Relaxed point defects in YMnO3 (P63cm)

Each is one defect in a periodic cell, named by the atoms that it adds and removes. Nearby atoms may have rearranged, and its site needn't be the most stable one. Unless it was free, the lattice is the bulk crystal's, which may come from another functional.

One interstitial O atom (Mn6O19Y6, net moment 8 μB), relaxed in r2SCAN+U with the lattice free:
31
Lattice="-3.0617 5.3121 -0.0026 6.1415 0.0104 0.0007 15.3433 -5.2864 -11.4448" pbc="T T T"
Mn 14.345 -3.49 -11.424
Mn 17.398 -1.745 -11.425
Mn 14.37 0.024 -11.43
O 18.442 -3.501 -11.209
O 15.371 -1.743 -11.189
O 14.423 -3.628 -9.556
O 11.343 -1.618 -9.553
O 14.202 0.031 -9.559
Y 12.292 -3.511 -8.776
Y 15.365 -1.737 -8.743
Y 12.302 0.029 -8.316
O 10.125 0.049 -7.618
O 10.332 -3.448 -7.534
O 13.394 -1.833 -7.547
O 12.118 0.041 -5.957
Mn 10.204 0.182 -5.753
Mn 7.263 -1.611 -5.673
O 8.296 -0.033 -5.706
Mn 7.254 1.525 -5.679
O 9.136 2.217 -5.475
O 8.932 -2.408 -5.421
O 4.234 0.019 -3.883
O 7.1 -1.542 -3.797
O 7.164 1.56 -3.805
Y 6.16 3.536 -3.111
Y 3.101 1.807 -3.048
Y 6.152 0.015 -2.52
O 2.248 -0.004 -1.833
O 5.071 1.943 -1.849
O 1.967 3.415 -1.85
O 6.155 0.015 -0.226
